Relaxed surfaces of Ga2TeSe2 (Cc)

Miller indices refer to the conventional cell with roughly a = 6.9 Å, b = 12.2 Å, c = 6.9 Å, beta = 108.6°. A slab's termination, or an adsorbate's site, needn't be the most stable one. Unless it was free, the lattice is the bulk crystal's, which may come from another functional.

A (010) slab (12 Ga, 12 Se and 6 Te atoms), relaxed in r2SCAN:
30
Lattice="6.7768 0 0 -2.2549 6.5902 0 0 0 30.5829" pbc="T T F"
Se 2.37 0.942 7.084
Te 4.312 4.199 7.128
Ga -1.898 6.588 7.713
Ga 3.293 0.186 9.147
Ga 5.589 3.466 9.241
Se 1.138 4.241 9.175
Se 5.64 0.989 9.321
Ga 2.186 3.33 11.214
Te 2.095 0.793 11.318
Se 4.461 4.324 11.265
Te 5.429 0.822 13.249
Ga 5.599 3.359 13.245
Se 1.098 4.32 13.198
Ga 2.201 3.457 15.239
Ga 6.717 0.161 15.344
Se 2.274 0.948 15.293
Se 4.535 4.243 15.29
Ga 3.338 0.063 17.338
Te 0.913 4.117 17.334
Se 5.613 1.025 17.385
Se 2.2 1.029 19.318
Te 4.356 4.089 19.265
Ga 6.702 0.035 19.369
Ga 3.328 0.17 21.342
Se 1.125 4.284 21.262
Se 5.654 0.946 21.408
Ga 5.554 3.482 21.436
Ga 2.618 3.293 22.87
Te 2.051 0.904 23.455
Se 4.631 4.237 23.499

A (110) slab (12 Ga, 12 Se and 6 Te atoms), relaxed in r2SCAN with the first 13 atoms held:
30
Lattice="6.7768 0 0 -1.1275 6.9187 0 0 0 30.7799" pbc="T T F"
Ga 1.101 0.576 11.335
Se 3.438 0.896 12.06
Te 5.466 5.973 12.925
Te 2.078 4.228 13.87
Ga 3.362 2.065 14.276
Se 5.699 2.498 14.94
Ga -0.005 0.281 15.141
Se 2.269 0.698 16.019
Ga 2.256 5.414 16.109
Se 4.53 5.921 16.937
Ga 5.623 3.714 17.13
Se 1.183 4.035 17.855
Te 4.339 2.193 18.72
Te 2.699 4.206 7.062
Te 4.255 1.145 8.074
Ga 4.136 5.762 8.724
Se -0.141 6.214 9.158
Ga 1.331 4.219 9.28
Ga 4.478 2.364 10.283
Se 3.352 4.504 10.702
Se 0.077 2.769 10.925
Te 0.982 0.499 19.582
Ga 0.987 5.186 20.015
Se 3.386 5.517 20.701
Ga 4.617 3.374 20.948
Ga 1.145 1.568 21.869
Se 0.075 3.838 21.867
Ga 4.914 0.206 22.38
Se 3.444 2.072 22.759
Se 0.047 0.389 23.663

A (100) slab (16 Ga, 16 Se and 8 Te atoms), relaxed in r2SCAN with the first 14 atoms held:
40
Lattice="6.7768 0 0 0 12.1672 0 0 0 27.6488" pbc="T T F"
Ga 1.123 1.015 12.958
Ga 4.49 2.996 13.047
Ga 1.101 9.171 13.047
Ga 4.511 11.152 12.958
Te 3.205 5.091 13.72
Te 6.594 7.076 13.72
Se 0.05 3.06 13.837
Se 3.438 9.107 13.837
Se 3.396 0.964 13.929
Se 0.008 11.203 13.929
Ga 6.751 3.087 16.342
Ga 3.383 5.068 16.253
Ga 6.772 7.099 16.253
Ga 3.362 9.08 16.342
Te 3.121 4.768 7.866
Te 6.51 7.399 7.866
Ga 5.22 5.348 9.535
Ga 1.832 6.819 9.535
Ga 2.164 3.376 9.954
Ga 5.552 8.792 9.954
Te 0.949 1.113 10.383
Te 4.338 11.054 10.383
Se 4.481 3.064 10.676
Se 1.092 9.104 10.676
Se 0.661 5.125 10.843
Se 4.05 7.042 10.843
Te 5.52 0.95 17.042
Te 2.132 11.217 17.042
Se 2.315 3.017 17.105
Se 5.703 9.15 17.105
Se 5.671 5.12 17.295
Se 2.283 7.048 17.295
Ga 2.658 2.45 19.378
Ga 6.046 9.717 19.378
Ga 5.695 1.118 19.561
Ga 2.306 11.049 19.561
Se 1.199 0.985 20.578
Se 4.545 2.924 20.634
Se 1.156 9.243 20.634
Se 4.587 11.182 20.578

A (13-3) slab (24 Ga, 24 Se and 12 Te atoms), relaxed in r2SCAN with the first 20 atoms held:
60
Lattice="12.0901 0 0 -4.0717 11.3874 0 0 0 24.3501" pbc="T T F"
Te 6.831 2.535 11.098
Te 2.758 8.198 11.077
Ga 4.867 0.915 11.201
Ga 8.841 0.989 11.241
Se 10.942 2.288 11.23
Ga 4.791 6.685 11.242
Ga 8.922 6.674 11.245
Se 2.811 2.347 11.282
Se -1.119 8.053 11.278
Se 6.839 8.067 11.3
Te 0.811 5.432 13.071
Te -3.261 11.095 13.05
Ga -1.152 3.812 13.174
Ga 2.821 3.886 13.214
Se 4.923 5.185 13.203
Ga -1.228 9.582 13.216
Ga 2.902 9.57 13.219
Se 8.882 5.243 13.255
Se 4.952 10.95 13.252
Se 0.82 10.963 13.273
Te 2.697 6.917 5.94
Se 7.004 1.597 6.482
Te 3.053 2.447 7.04
Se 6.415 8.173 7.121
Se -0.939 8.106 7.208
Se 10.813 2.381 7.273
Ga 0.793 6.636 7.589
Ga 4.598 6.841 7.576
Ga 5.107 1.147 7.753
Ga 8.901 1.166 7.762
Te -3.292 10.967 8.836
Te 8.789 5.376 9.047
Ga 10.717 3.74 9.235
Ga 6.871 9.317 9.165
Ga -1.345 9.376 9.186
Ga 2.855 3.727 9.255
Se 4.855 5.193 9.302
Se 0.831 10.742 9.346
Se 0.8 5.074 9.392
Se 4.759 10.79 9.375
Ga 4.968 6.82 15.104
Te 6.946 8.406 15.08
Ga 0.869 1.035 15.228
Te 6.681 2.225 15.224
Se 2.957 2.461 15.196
Ga 8.896 6.764 15.246
Se -1.02 8.098 15.198
Se 2.782 8.11 15.184
Ga 8.963 1.02 15.287
Se 10.935 2.488 15.298
Ga 7.023 4.31 16.534
Ga -1.158 9.955 16.743
Ga 2.68 4.287 16.769
Ga 2.997 9.91 16.806
Se 9.016 5.33 17.143
Se 4.903 5.404 17.1
Se 5.03 10.944 17.187
Se -3.004 11.247 17.3
Te 0.933 5.337 17.978
Te 0.913 10.636 18.04
